Relaxed point defects in Ba2BiInSe5 (Cmc21)

Each is one defect in a periodic cell, named by the atoms that it adds and removes. Nearby atoms may have rearranged, and its site needn't be the most stable one. Unless it was free, the lattice is the bulk crystal's, which may come from another functional.

One interstitial Bi atom (Ba12Bi7In6Se30, charge +2, atomic moments summing to 0.7 μB), relaxed in r2SCAN+rVV10:
55
Lattice="-6.4876 -9.544 0 6.4876 -9.544 0 0 0 13.2287" pbc="T T T"
Se 2.159 -4.09 0.146
Se 0.047 -13.61 0.167
Se -2.219 -4.065 0.168
Se -2.169 -10.332 1.811
Se 2.159 -10.245 1.829
Se 0.002 -0.798 1.802
Bi -2.138 -13.568 2.049
Bi 2.157 -13.632 2.101
Bi -0.039 -4.027 2.05
Se -0.177 -6.767 2.179
Se 4.494 -6.763 2.18
Se -4.33 -6.789 2.385
In -4.331 -10.662 3.255
In 0 -10.633 3.254
In 4.32 -10.639 3.251
Ba 2.158 -7.113 4.088
Se 2.161 -3.643 4.144
Se -0.045 -13.125 4.197
Se -2.122 -3.589 4.193
Ba -0.018 -16.658 4.813
Ba -2.157 -7.122 4.812
Se -4.332 -9.467 5.508
Se 0.071 -9.412 5.521
Se 4.254 -9.413 5.513
Ba 2.165 -11.866 6.513
Ba -2.157 -11.737 6.529
Ba -0.002 -2.197 6.538
Se -2.294 -15.109 6.78
Se 2.165 -15.098 6.775
Se 0.13 -5.575 6.774
Bi 2.163 -7.554 7.264
Se -0.037 -18.315 8.358
Se -2.132 -8.78 8.36
Bi 0.036 -15.076 8.691
Bi -2.187 -5.542 8.695
Se -0.047 -12.375 8.966
Se 4.365 -12.384 8.976
Se -4.33 -11.965 9.024
Se 2.165 -9.647 9.064
Bi 2.171 -5.149 9.119
In -4.328 -8.594 9.798
In -0.133 -8.578 10.007
In 4.458 -8.572 10.012
Se 2.166 -15.553 10.688
Se -2.133 -15.564 10.806
Se -0.026 -6.025 10.8
Ba -2.141 -11.972 11.534
Ba 2.159 -11.993 11.484
Ba -0.028 -2.429 11.54
Se -4.333 -9.655 12.11
Se -0.07 -9.653 12.292
Se 4.381 -9.652 12.293
Ba 0.096 -16.895 13.146
Ba 2.158 -7.366 13.114
Ba -2.267 -7.349 13.141

One interstitial In atom (Ba12Bi6In7Se30, charge +3), relaxed in r2SCAN+rVV10:
55
Lattice="-6.4876 -9.544 0 6.4876 -9.544 0 0 0 13.2287" pbc="T T T"
Se 0.096 -13.685 0.092
Se -2.267 -4.14 0.092
Se 2.155 -4.088 0.276
Se 2.161 -10.358 1.69
Se -0.071 -0.889 1.749
Se -2.098 -10.428 1.753
Bi 2.158 -13.702 2.128
Bi -1.689 -13.337 2.056
Bi -0.479 -3.796 2.055
Se -4.328 -6.868 2.423
Se 0.017 -6.804 2.473
Se 4.302 -6.803 2.471
In 2.159 -5.418 2.481
In -4.33 -10.651 3.17
In 0.101 -10.491 3.263
In 4.217 -10.494 3.261
Se 0.095 -13.092 4.182
Se -2.264 -3.55 4.181
Se 2.163 -3.567 4.274
Ba 0.024 -16.643 5.008
Ba -2.194 -7.097 5.006
Se -4.327 -9.53 5.439
Ba 2.158 -7.3 5.379
Se -0.071 -9.515 5.571
Se 4.393 -9.514 5.567
Ba -2.183 -11.761 6.636
Ba 0.009 -2.22 6.63
Ba 2.159 -11.718 6.689
Se 2.164 -14.964 6.845
Se -2.139 -15.004 6.88
Se -0.022 -5.461 6.88
Se 0.043 -18.244 8.339
Se -2.202 -8.696 8.337
Se 2.166 -8.762 8.457
Bi 0.021 -14.981 8.778
Bi -2.179 -5.439 8.778
Bi 2.166 -5.422 8.814
Se -4.331 -12.261 9.031
Se -0.026 -12.262 9.022
Se 4.343 -12.261 9.021
In -0.068 -8.449 9.809
In 4.397 -8.45 9.811
In -4.324 -8.452 9.857
Se -2.144 -15.519 10.84
Se -0.013 -5.977 10.838
Se 2.164 -15.516 10.876
Ba 2.159 -11.912 11.399
Ba -2.179 -12.023 11.451
Ba 0.008 -2.477 11.45
Se -4.331 -9.672 12.104
Se -0.062 -9.662 12.061
Se 4.376 -9.661 12.065
Ba 2.158 -7.499 12.931
Ba 0.009 -16.969 13.161
Ba -2.179 -7.427 13.16

One interstitial In atom (Ba12Bi6In7Se30, charge +1), loosely relaxed in r2SCAN+rVV10:
55
Lattice="-6.4876 -9.544 0 6.4876 -9.544 0 0 0 13.2287" pbc="T T T"
Se -0.013 -13.627 0.176
Se -2.16 -4.081 0.177
Se 2.159 -4.095 0.175
Se 2.157 -10.331 1.725
Se -2.161 -10.283 1.835
Se -0.005 -0.753 1.827
Bi -2.152 -13.552 2.058
Bi 2.155 -13.63 2.105
Bi -0.024 -4.013 2.059
Se -0.096 -6.758 2.249
Se 4.412 -6.753 2.252
Se -4.329 -6.799 2.383
In 0.045 -10.597 3.227
In 4.272 -10.606 3.217
In -4.331 -10.536 3.27
Se 0.007 -13.084 4.176
Se -2.174 -3.546 4.171
Se 2.161 -3.488 4.18
Ba 2.155 -6.709 4.394
Ba -0.021 -16.628 4.831
Ba -2.154 -7.092 4.832
Se -4.331 -9.405 5.547
Se 0.123 -9.378 5.504
Se 4.204 -9.382 5.489
Ba 2.166 -11.955 6.558
Ba -2.132 -11.677 6.558
Ba -0.034 -2.127 6.565
Se -2.128 -14.936 6.72
Se -0.038 -5.385 6.716
Se 2.163 -15.136 6.821
In 2.174 -8.171 7.163
Se -0.036 -18.313 8.383
Se -2.131 -8.775 8.383
Bi 2.165 -5.393 8.613
Bi -0.036 -15.055 8.698
Bi -2.113 -5.515 8.702
Se -0.031 -12.357 8.999
Se 4.347 -12.362 9.012
Se -4.327 -12.229 8.953
Se 2.169 -9.746 9.215
In -4.325 -8.493 9.816
In -0.115 -8.578 10.02
In 4.446 -8.575 10.03
Se -2.233 -15.592 10.742
Se 0.068 -6.047 10.736
Se 2.164 -15.544 10.762
Ba -2.179 -12.035 11.461
Ba 0.013 -2.49 11.467
Ba 2.159 -12.038 11.55
Se -4.33 -9.677 12.073
Se -0.111 -9.692 12.297
Se 4.422 -9.693 12.304
Ba -2.227 -7.351 13.149
Ba 2.16 -7.394 13.126
Ba 0.055 -16.901 13.152

One interstitial In atom (Ba12Bi6In7Se30, charge +2, atomic moments summing to 0.6 μB), relaxed in r2SCAN+rVV10:
55
Lattice="-6.4876 -9.544 0 6.4876 -9.544 0 0 0 13.2287" pbc="T T T"
Se 0.047 -13.601 0.164
Se -2.22 -4.054 0.167
Se 2.159 -4.074 0.155
Se 2.159 -10.313 1.746
Se -0.021 -0.718 1.846
Se -2.147 -10.251 1.852
Bi -2.125 -13.522 2.02
Bi -0.051 -3.981 2.02
Bi 2.154 -13.632 2.105
Se -0.143 -6.728 2.214
Se 4.458 -6.723 2.22
Se -4.329 -6.798 2.397
In 0.052 -10.615 3.238
In 4.265 -10.619 3.233
In -4.33 -10.515 3.271
Se 2.162 -3.488 4.135
Se -0.036 -13.099 4.197
Ba 2.153 -6.657 4.233
Se -2.131 -3.558 4.193
Ba -0.017 -16.655 4.831
Ba -2.157 -7.114 4.832
Se 0.113 -9.396 5.525
Se 4.209 -9.401 5.521
Se -4.331 -9.443 5.579
Ba -2.163 -11.797 6.537
Ba -0.004 -2.247 6.539
Ba 2.162 -11.943 6.556
Se -2.281 -15.212 6.828
Se 2.164 -15.128 6.797
Se 0.111 -5.653 6.826
In 2.166 -8.13 6.966
Se -0.004 -18.353 8.373
Se -2.151 -8.813 8.373
Bi 0.014 -15.069 8.707
Bi -2.164 -5.528 8.71
Bi 2.164 -5.391 8.871
Se -0.038 -12.364 8.961
Se 4.352 -12.367 8.969
Se -4.329 -12.271 8.992
Se 2.175 -9.473 9.125
In -4.32 -8.514 9.822
In -0.18 -8.516 10.027
In 4.519 -8.511 10.034
Se 2.161 -15.534 10.737
Se -2.127 -15.54 10.823
Se -0.036 -5.998 10.821
Ba -2.155 -12.002 11.48
Ba 2.158 -11.974 11.471
Ba -0.013 -2.458 11.484
Se -4.331 -9.673 12.086
Se -0.085 -9.667 12.277
Se 4.397 -9.667 12.28
Ba 2.161 -7.368 13.118
Ba 0.079 -16.896 13.165
Ba -2.25 -7.346 13.158

Se in place of one Ba atom (Ba11Bi6In6Se31, charge +2), loosely relaxed in r2SCAN+rVV10:
54
Lattice="-6.4876 -9.544 0 6.4876 -9.544 0 0 0 13.2287" pbc="T T T"
Se -2.155 -4.166 0.23
Se 2.158 -4.165 0.234
Se -0.007 -13.631 0.251
Se 0.007 -16.049 0.558
Se 0.005 -0.984 1.612
Se -2.152 -10.588 1.717
Se 2.159 -10.574 1.721
Se -4.665 -6.877 2.076
Se 4.669 -6.895 2.087
Bi -0.005 -4.209 2.078
Bi -2.307 -13.492 2.219
Bi 2.306 -13.472 2.217
Se -0.006 -6.963 2.405
In -4.412 -10.694 3.154
In 4.419 -10.684 3.155
In 0 -10.649 3.266
Se 0.009 -13.15 4.208
Se 2.194 -3.657 4.221
Se -2.192 -3.648 4.215
Ba 0.005 -16.601 5.046
Ba 2.109 -7.069 5.038
Ba -2.1 -7.088 5.067
Se -4.306 -9.439 5.345
Se 4.318 -9.432 5.347
Se 0.013 -9.477 5.508
Ba -2.164 -11.716 6.619
Ba 2.175 -11.714 6.619
Ba 0.001 -2.109 6.641
Se 0.011 -5.392 6.848
Se -2.159 -14.989 6.854
Se 2.175 -14.988 6.854
Se 0.01 -18.202 8.361
Se -2.192 -8.678 8.387
Se 2.213 -8.672 8.387
Bi 0.009 -14.975 8.803
Bi -2.178 -5.433 8.81
Bi 2.195 -5.434 8.804
Se -4.349 -12.243 8.997
Se 0.005 -12.245 9.008
Se 4.355 -12.244 9.001
In 0.01 -8.487 9.809
In -4.368 -8.439 9.909
In 4.387 -8.432 9.91
Se 0.009 -6 10.844
Se -2.151 -15.464 10.858
Se 2.178 -15.466 10.855
Ba -2.227 -11.994 11.404
Ba 2.232 -11.991 11.411
Ba 0.005 -2.408 11.519
Se 0.002 -9.709 12.07
Se -4.337 -9.641 12.125
Se 4.342 -9.641 12.123
Ba -2.178 -7.451 13.089
Ba 2.184 -7.448 13.09

Se in place of one Ba atom (Ba11Bi6In6Se31, charge -2), loosely relaxed in r2SCAN+rVV10:
54
Lattice="-6.4876 -9.544 0 6.4876 -9.544 0 0 0 13.2287" pbc="T T T"
Ba -2.082 -7.382 0.003
Se -0.012 -13.656 0.19
Se -2.155 -4.081 0.166
Se 2.196 -4.096 0.174
Se -0.015 -0.9 1.647
Se -2.142 -10.389 1.746
Se 2.165 -10.384 1.712
Bi 2.154 -13.752 2.128
Bi -2.154 -13.725 2.138
Bi 0.015 -4.102 2.086
Se -4.315 -6.888 2.322
Se 4.374 -6.867 2.319
Se 0.031 -6.833 2.381
In 0.013 -10.718 3.206
In 4.335 -10.714 3.151
In -4.358 -10.538 3.188
Se -2.143 -3.682 4.132
Se 2.08 -3.501 4.105
Se 0.027 -13.146 4.214
Ba 2.26 -7.284 4.72
Ba -2.263 -7.098 4.831
Se 4.309 -9.631 5.416
Se -4.405 -9.397 5.445
Se 0.002 -9.434 5.427
Se -2.754 -14.572 6.348
Ba 0.019 -2.154 6.532
Ba 2.159 -11.779 6.556
Ba -2.168 -11.483 6.586
Se -0.026 -5.454 6.792
Se -1.225 -16.301 6.872
Se 2.309 -15.024 6.891
Se 2.204 -8.699 8.3
Se -2.069 -8.655 8.392
Se 0.212 -18.434 8.565
Bi -2.097 -5.392 8.734
Bi 2.132 -5.394 8.671
Bi 0.265 -15.098 8.839
Se -0.014 -12.344 8.956
Se -4.334 -12.229 9.028
Se 4.349 -12.205 9.009
In 4.389 -8.382 9.733
In 0.106 -8.411 9.828
In -4.14 -8.47 9.969
Se -2.117 -15.49 10.756
Se 0.123 -5.968 10.864
Se 2.363 -15.562 10.979
Ba -2.13 -12.054 11.492
Ba 2.182 -12.014 11.505
Ba 0.016 -2.397 11.514
Se 0.027 -9.661 12.043
Se 4.306 -9.603 12.003
Se -4.233 -9.683 12.191
Ba 0.025 -16.937 13.188
Ba 2.21 -7.365 13.169

Se in place of one Ba atom (Ba11Bi6In6Se31, charge -4), loosely relaxed in r2SCAN+rVV10:
54
Lattice="-6.4876 -9.544 0 6.4876 -9.544 0 0 0 13.2287" pbc="T T T"
Se -0.004 -13.614 0.19
Se -2.193 -4.042 0.184
Se 2.186 -4.042 0.188
Se -2.202 -10.269 1.819
Se 2.19 -10.257 1.832
Se -0.006 -0.846 1.754
Bi -2.146 -13.673 2.133
Bi 2.133 -13.673 2.125
Bi -0.009 -4.089 2.105
Se -4.334 -6.81 2.242
Se 4.344 -6.81 2.268
Se -0.01 -6.803 2.428
In -4.357 -10.612 3.273
In -0.012 -10.603 3.278
In 4.343 -10.604 3.282
Se -2.136 -3.606 4.146
Se 2.131 -3.613 4.144
Se -0.006 -13.044 4.198
Ba -2.379 -7.159 4.82
Ba 2.332 -7.174 4.807
Se 0.055 -16.034 5.241
Se -0.016 -9.356 5.525
Se -4.356 -9.564 5.568
Se 4.348 -9.547 5.573
Ba -2.145 -11.698 6.631
Ba 2.142 -11.694 6.635
Ba -0.004 -2.248 6.566
Se -2.624 -14.891 6.873
Se 2.644 -14.884 6.916
Se 0.002 -5.517 6.884
Bi 0.007 -15.437 7.74
Se -2.148 -8.688 8.445
Se 2.155 -8.701 8.444
Se 0.008 -18.504 8.554
Se -0.003 -12.458 8.885
Bi -2.069 -5.381 8.88
Bi 2.098 -5.403 8.855
Se -4.392 -12.195 9.062
Se 4.388 -12.173 9.067
In -4.31 -8.407 9.915
In 0.004 -8.424 9.932
In 4.318 -8.422 9.913
Se -2.166 -15.545 10.861
Se 2.181 -15.535 10.87
Se 0.023 -6.054 11.114
Ba -2.115 -12.091 11.37
Ba 2.112 -12.087 11.371
Ba 0 -2.388 11.557
Se -4.265 -9.678 12.136
Se -0.003 -9.736 12.125
Se 4.257 -9.678 12.141
Ba 0 -16.905 13.138
Ba -2.162 -7.375 13.184
Ba 2.172 -7.367 13.198

Se in place of one Ba atom (Ba11Bi6In6Se31, charge +1, atomic moments summing to 0.6 μB), loosely relaxed in r2SCAN+rVV10:
54
Lattice="-6.4876 -9.544 0 6.4876 -9.544 0 0 0 13.2287" pbc="T T T"
Se -2.146 -4.13 0.201
Se 2.152 -4.136 0.206
Se 0.003 -13.825 0.272
Se 0.028 -16.117 1.018
Se 0.007 -0.831 1.643
Se -2.163 -10.524 1.724
Se 2.173 -10.508 1.73
Bi 0 -4.171 2.076
Bi -2.334 -13.501 2.227
Bi 2.344 -13.47 2.224
Se 4.321 -6.852 2.324
Se -4.297 -6.827 2.322
Se -0.001 -6.906 2.367
In -0.001 -10.658 3.241
In -4.402 -10.626 3.178
In 4.413 -10.613 3.182
Se 0.009 -13.15 4.192
Se -2.156 -3.6 4.204
Se 2.161 -3.611 4.206
Ba 0.002 -16.639 4.983
Ba -2.127 -7.092 5
Ba 2.127 -7.088 4.992
Se -4.311 -9.468 5.428
Se 4.32 -9.461 5.433
Se 0.003 -9.477 5.48
Ba -2.157 -11.723 6.608
Ba 2.163 -11.718 6.607
Ba 0 -2.141 6.644
Se -2.141 -14.988 6.798
Se 2.153 -14.985 6.801
Se 0.003 -5.402 6.757
Se 0.009 -18.222 8.359
Se -2.183 -8.701 8.363
Se 2.196 -8.697 8.358
Bi -2.178 -5.46 8.748
Bi 2.196 -5.458 8.747
Bi 0.007 -15.002 8.757
Se -4.334 -12.266 8.993
Se 0.003 -12.268 9.002
Se 4.337 -12.269 8.993
In 0.008 -8.494 9.797
In -4.354 -8.448 9.888
In 4.365 -8.447 9.882
Se -2.211 -15.467 10.761
Se 2.221 -15.467 10.765
Se 0.01 -5.999 10.793
Ba -2.207 -12.032 11.418
Ba 2.212 -12.032 11.417
Ba 0.003 -2.393 11.492
Se -4.309 -9.665 12.095
Se 0.003 -9.707 12.06
Se 4.308 -9.667 12.087
Ba -2.195 -7.429 13.069
Ba 2.206 -7.43 13.076

Se in place of one Ba atom (Ba11Bi6In6Se31, charge -1, atomic moments summing to 0.7 μB), loosely relaxed in r2SCAN+rVV10:
54
Lattice="-6.4876 -9.544 0 6.4876 -9.544 0 0 0 13.2287" pbc="T T T"
Se -0.021 -13.643 0.204
Se -2.15 -4.105 0.163
Se 2.183 -4.098 0.195
Se -0.023 -0.891 1.685
Se -2.171 -10.358 1.771
Se 2.161 -10.327 1.78
Bi 2.151 -13.731 2.136
Bi -0.007 -4.072 2.098
Bi -2.16 -13.716 2.161
Se -4.31 -6.866 2.315
Se 4.344 -6.856 2.332
Se -0.021 -6.82 2.352
In -0.013 -10.67 3.227
In 4.34 -10.614 3.226
In -4.372 -10.535 3.237
Se 0.035 -13.111 4.205
Se -2.152 -3.602 4.171
Se 2.092 -3.507 4.153
Ba 2.158 -7.299 4.674
Ba -2.26 -7.112 4.823
Se 4.312 -9.523 5.519
Se -4.423 -9.386 5.493
Se -0.044 -9.446 5.485
Se -0.687 -15.984 6.237
Se -2.669 -14.771 6.379
Ba 2.159 -11.739 6.577
Ba -2.202 -11.555 6.571
Ba 0.001 -2.169 6.56
Se 0.017 -5.485 6.786
Se 2.376 -14.998 6.895
Se 2.22 -8.721 8.33
Se -2.097 -8.686 8.39
Se 0.111 -18.363 8.479
Bi -2.05 -5.421 8.74
Bi 0.273 -15.089 8.769
Bi 2.115 -5.471 8.766
Se -0.009 -12.352 8.966
Se -4.33 -12.288 9.024
Se 4.355 -12.239 9.034
In 0.084 -8.483 9.833
In 4.365 -8.49 9.827
In -4.215 -8.497 9.917
Se -2.101 -15.529 10.69
Se 0.182 -5.998 10.848
Se 2.287 -15.55 10.885
Ba -2.142 -12.055 11.504
Ba 2.171 -12.036 11.514
Ba 0.015 -2.443 11.525
Se 0.014 -9.674 12.068
Se 4.308 -9.652 12.084
Se -4.275 -9.682 12.153
Ba 0.01 -16.924 13.204
Ba -2.129 -7.398 13.219
Ba 2.195 -7.381 13.204

Se in place of one Ba atom (Ba11Bi6In6Se31, charge -3, atomic moments summing to 0.7 μB), loosely relaxed in r2SCAN+rVV10:
54
Lattice="-6.4876 -9.544 0 6.4876 -9.544 0 0 0 13.2287" pbc="T T T"
Se 0.001 -13.63 0.18
Se -2.183 -4.051 0.178
Se 2.178 -4.049 0.176
Se 0 -0.86 1.745
Se -2.19 -10.265 1.804
Se 2.191 -10.26 1.805
Bi -2.145 -13.661 2.125
Bi 2.138 -13.662 2.126
Bi -0.003 -4.073 2.098
Se -4.345 -6.798 2.33
Se 4.348 -6.797 2.325
Se 0.002 -6.8 2.392
In -0.001 -10.565 3.243
In -4.349 -10.589 3.27
In 4.346 -10.59 3.271
Se -2.135 -3.593 4.149
Se 2.14 -3.592 4.149
Se -0.002 -12.997 4.166
Ba -2.267 -7.156 4.817
Ba 2.274 -7.161 4.81
Se -0.045 -15.991 5.541
Se -4.353 -9.496 5.544
Se 4.347 -9.507 5.549
Se 0.002 -9.385 5.523
Ba -2.162 -11.701 6.58
Ba 2.165 -11.707 6.584
Ba 0.003 -2.212 6.56
Se -2.534 -14.934 6.845
Se 2.529 -14.942 6.847
Se 0.002 -5.51 6.849
Bi 0.005 -15.299 8.123
Se -2.153 -8.723 8.427
Se 2.159 -8.726 8.433
Se 0.01 -18.496 8.556
Bi 2.106 -5.455 8.82
Bi -2.1 -5.45 8.812
Se -0.001 -12.467 8.875
Se -4.364 -12.248 9.036
Se 4.361 -12.242 9.032
In -4.305 -8.458 9.92
In 4.318 -8.465 9.916
In 0.001 -8.446 9.903
Se -2.14 -15.553 10.816
Se 2.144 -15.547 10.817
Se 0.006 -6.029 11.014
Ba -2.126 -12.086 11.397
Ba 2.128 -12.083 11.397
Ba 0 -2.4 11.514
Se -0.003 -9.718 12.111
Se -4.265 -9.683 12.155
Se 4.261 -9.683 12.155
Ba 0.002 -16.918 13.188
Ba -2.174 -7.35 13.192
Ba 2.177 -7.35 13.192

Se in place of one Bi atom (Ba12Bi5In6Se31, charge +1), loosely relaxed in r2SCAN+rVV10:
54
Lattice="-6.4876 -9.544 0 6.4876 -9.544 0 0 0 13.2287" pbc="T T T"
Ba 0.004 -16.92 0.002
Ba -2.152 -7.412 0.013
Ba 2.149 -7.422 0.026
Se 0.003 -13.659 0.247
Se 2.161 -4.154 0.224
Se -2.158 -4.144 0.232
Se -2.165 -10.437 1.723
Se 2.169 -10.44 1.732
Se 0.004 -0.899 1.743
Bi -2.161 -13.678 2.161
Bi 2.151 -13.682 2.164
Bi -0.003 -4.152 2.163
Se -4.306 -6.862 2.433
Se 4.315 -6.859 2.434
Se -0.004 -6.874 2.458
In -4.317 -10.674 3.217
In -0.003 -10.666 3.205
In 4.324 -10.676 3.218
Se 0.003 -13.136 4.225
Se -2.168 -3.616 4.252
Se 2.19 -3.611 4.253
Ba 0.003 -16.655 4.902
Ba -2.172 -7.074 4.976
Ba 2.172 -7.077 4.967
Se -4.315 -9.47 5.462
Se 0.004 -9.462 5.457
Se 4.323 -9.471 5.462
Ba -2.157 -11.69 6.586
Ba 2.163 -11.694 6.588
Ba 0.006 -2.148 6.605
Se 0.012 -5.413 6.863
Se -1.978 -14.947 6.97
Se 2.002 -14.946 6.956
Se 0.007 -18.107 8.28
Se -2.155 -8.664 8.336
Se 2.169 -8.663 8.336
Se 0.001 -14.977 8.734
Bi -2.175 -5.372 8.788
Bi 2.173 -5.374 8.788
Se -4.316 -12.207 9.048
Se 4.322 -12.205 9.047
Se 0.003 -12.562 9.056
In -4.342 -8.4 9.777
In 0.006 -8.377 9.801
In 4.354 -8.401 9.776
Se -1.957 -15.423 10.679
Se 1.996 -15.428 10.691
Se 0.008 -5.93 10.836
Ba -2.18 -12.016 11.581
Ba 2.185 -12.015 11.582
Ba 0.003 -2.428 11.573
Se -4.326 -9.572 12.039
Se -0.003 -9.649 12.007
Se 4.321 -9.568 12.039

Se in place of one In atom (Ba12Bi6In5Se31, charge +1), relaxed in r2SCAN+rVV10:
54
Lattice="-6.4876 -9.544 0 6.4876 -9.544 0 0 0 13.2287" pbc="T T T"
Ba -2.175 -7.404 0
Ba 2.173 -7.408 0.005
Se -2.168 -4.13 0.229
Se 2.165 -4.14 0.228
Se -0.001 -13.61 0.257
Se -0.002 -0.854 1.745
Se -2.321 -10.428 1.8
Se 2.306 -10.407 1.818
Bi -2.24 -13.63 2.099
Bi 2.233 -13.63 2.096
Bi -0.005 -4.147 2.188
Se -0.004 -6.874 2.436
Se -4.345 -6.805 2.429
Se 4.347 -6.808 2.43
Se -0.004 -10.614 3.222
In -4.414 -10.67 3.274
In 4.411 -10.661 3.277
Se -0.001 -12.807 4.216
Se -2.126 -3.61 4.237
Se 2.128 -3.615 4.239
Ba -0.001 -16.727 4.943
Ba -2.204 -7.042 4.907
Ba 2.199 -7.048 4.901
Se -0.001 -9.511 5.352
Se -4.308 -9.478 5.515
Se 4.315 -9.477 5.522
Ba 0.002 -2.193 6.625
Ba -2.205 -11.716 6.658
Ba 2.204 -11.712 6.656
Se -2.107 -14.963 6.791
Se 2.111 -14.958 6.789
Se 0.005 -5.482 6.83
Se -2.139 -8.684 8.346
Se 2.143 -8.684 8.345
Se 0.005 -18.23 8.355
Bi 2.168 -5.439 8.75
Bi 0.006 -14.981 8.753
Bi -2.155 -5.442 8.75
Se -0.001 -12.245 9.028
Se -4.343 -12.265 9.054
Se 4.342 -12.267 9.053
In -4.317 -8.452 9.829
In 4.324 -8.452 9.827
In 0.002 -8.45 9.849
Se -2.177 -15.513 10.814
Se 2.187 -15.513 10.815
Se 0.002 -5.946 10.796
Ba -2.158 -12.013 11.517
Ba 2.156 -12.01 11.515
Ba 0 -2.458 11.548
Se -4.332 -9.635 12.088
Se -0.005 -9.632 12.105
Se 4.323 -9.635 12.087
Ba -0.001 -16.897 13.209

Ba in place of one Se atom (Ba13Bi6In6Se29, charge +2), loosely relaxed in r2SCAN+rVV10:
54
Lattice="-6.4876 -9.544 0 6.4876 -9.544 0 0 0 13.2287" pbc="T T T"
Ba 2.078 -7.344 0.029
Se -0.006 -13.586 0.124
Se -2.079 -4.058 0.212
Se 2.097 -4.057 0.211
Se -2.164 -10.352 1.792
Se 2.158 -10.37 1.77
Se 0.003 -0.847 1.763
Bi -2.161 -13.574 2.028
Bi 2.16 -13.589 2.027
Bi 0.001 -4.13 2.132
Se -4.221 -6.783 2.303
Se 4.235 -6.772 2.3
Se -0.011 -6.842 2.482
In -4.342 -10.702 3.199
In 4.333 -10.726 3.17
In 0.004 -10.589 3.256
Se 0.015 -13.116 4.146
Se -2.274 -3.655 4.192
Se 2.289 -3.635 4.201
Ba -0.001 -16.354 4.403
Ba -2.2 -7.142 4.933
Ba 2.197 -7.121 4.915
Se 4.368 -9.514 5.424
Se -4.401 -9.506 5.473
Se 0.015 -9.484 5.551
Ba 0.004 -2.635 6.359
Ba -2.145 -11.793 6.567
Ba 2.165 -11.813 6.567
Se 0.004 -5.723 6.901
Se -1.968 -15.207 6.968
Se 1.969 -15.228 6.976
Ba -0.063 -17.962 7.411
Se 2.273 -8.765 8.521
Se -2.264 -8.755 8.559
Bi -2.156 -5.491 8.832
Bi 2.168 -5.468 8.802
Se -4.368 -12.26 8.929
Se 4.391 -12.253 8.938
Bi 0.042 -14.826 9.08
Se 0.006 -12.169 9.052
In 0 -8.461 9.862
In -4.4 -8.369 10.135
In 4.267 -8.359 10.185
Se 0.01 -5.936 10.8
Se -2.305 -15.383 10.999
Se 2.315 -15.347 10.993
Ba -2.21 -11.879 11.502
Ba 2.22 -11.907 11.51
Ba 0.017 -2.393 11.508
Se 0.017 -9.625 12.129
Se -4.318 -9.609 12.355
Se 4.332 -9.623 12.357
Ba 0.007 -16.856 13.212
Ba -2.084 -7.357 13.222

Ba in place of one Se atom (Ba13Bi6In6Se29, charge +4), relaxed in r2SCAN+rVV10:
54
Lattice="-6.4876 -9.544 0 6.4876 -9.544 0 0 0 13.2287" pbc="T T T"
Se -0.004 -13.389 0.144
Ba 2.34 -7.055 0.099
Ba -2.331 -7.041 0.101
Se -2.064 -3.905 0.317
Se 2.06 -3.921 0.308
Se 0.003 -0.817 1.639
Se -2.112 -10.115 1.934
Se 2.103 -10.125 1.918
Bi -2.132 -13.481 2.195
Bi 2.119 -13.487 2.201
Bi -0.001 -4.106 2.235
Se 0.004 -6.838 2.331
Se -4.447 -6.642 2.428
Se 4.452 -6.636 2.424
In -4.403 -10.606 3.196
In 4.396 -10.611 3.182
In -0.002 -10.539 3.434
Se -2.263 -3.532 4.224
Se 2.265 -3.529 4.229
Se -0.003 -13.053 4.265
Ba -2.197 -7.094 4.795
Ba 2.202 -7.088 4.794
Ba -0.001 -16.561 4.926
Se -4.383 -9.416 5.419
Se 4.387 -9.418 5.407
Se 0.005 -9.353 5.651
Ba 0 -2.178 6.472
Ba -2.196 -11.621 6.639
Ba 2.206 -11.622 6.635
Se 0.008 -5.485 6.776
Se -2.193 -14.93 6.931
Se 2.207 -14.933 6.927
Se 2.348 -8.558 8.008
Se -2.338 -8.549 8.007
Se 0.015 -18.134 8.528
Bi -2.103 -5.508 8.662
Bi 2.122 -5.51 8.658
Bi 0.013 -15.328 8.774
Se -4.476 -12.287 8.943
Se 4.478 -12.29 8.948
In 0.005 -8.904 9.087
Se -0.002 -11.502 9.466
In -4.12 -8.62 9.861
In 4.14 -8.622 9.852
Se -2.116 -15.696 10.814
Se 2.129 -15.686 10.818
Se 0.004 -7.214 11.034
Ba -2.428 -12.601 11.273
Ba 2.427 -12.577 11.285
Ba 0.007 -2.161 11.608
Se -3.846 -9.739 12.109
Se 3.87 -9.738 12.101
Ba -0.022 -10.109 12.744
Ba 0.003 -16.921 13.192

Ba in place of one Se atom (Ba13Bi6In6Se29, charge -2), loosely relaxed in r2SCAN+rVV10:
54
Lattice="-6.4876 -9.544 0 6.4876 -9.544 0 0 0 13.2287" pbc="T T T"
Se 0.003 -13.64 0.181
Se -2.086 -4.062 0.25
Se 2.089 -4.073 0.255
Se -2.118 -10.413 1.73
Se -0.013 -0.892 1.723
Se 2.152 -10.384 1.753
Bi -2.166 -13.606 2.049
Bi 2.18 -13.594 2.052
Bi -0.003 -4.163 2.158
Se -4.215 -6.791 2.327
Se 4.213 -6.809 2.312
Se 0.005 -6.878 2.496
In -4.315 -10.739 3.106
In 4.329 -10.701 3.168
In 0.008 -10.572 3.247
Se 0.009 -13.094 4.186
Se -2.264 -3.617 4.242
Se 2.261 -3.639 4.233
Ba -0.014 -16.299 4.466
Ba -2.197 -7.076 5.049
Ba 2.196 -7.089 5.069
Se -4.33 -9.511 5.334
Se 4.397 -9.478 5.408
Se 0.002 -9.477 5.541
Ba 0.005 -2.512 6.457
Ba -2.151 -11.8 6.615
Ba 2.165 -11.763 6.636
Se -0.013 -5.579 6.921
Se -1.964 -15.187 6.991
Se 1.984 -15.142 6.981
Ba 0.127 -17.888 7.411
Se -2.285 -8.463 8.429
Se 2.18 -8.469 8.433
Se 4.37 -12.157 8.959
Se -4.375 -12.132 8.953
Se -0.007 -11.876 9.003
Bi -2.162 -5.541 8.959
Bi 2.112 -5.539 8.957
Bi -0.013 -15.155 9.293
In -0.047 -9.261 9.438
In 4.572 -8.54 9.918
In -4.59 -8.615 10.065
Se -0.004 -5.687 10.897
Se -2.345 -15.329 11.085
Se 2.333 -15.328 11.111
Ba -2.193 -11.964 11.471
Ba 2.195 -11.936 11.47
Ba 0.003 -2.319 11.478
Se -0.016 -9.581 12.027
Se 4.256 -9.615 12.335
Se -4.235 -9.656 12.459
Ba -2.076 -7.363 13.139
Ba 2.075 -7.374 13.11
Ba -0.004 -16.933 13.161
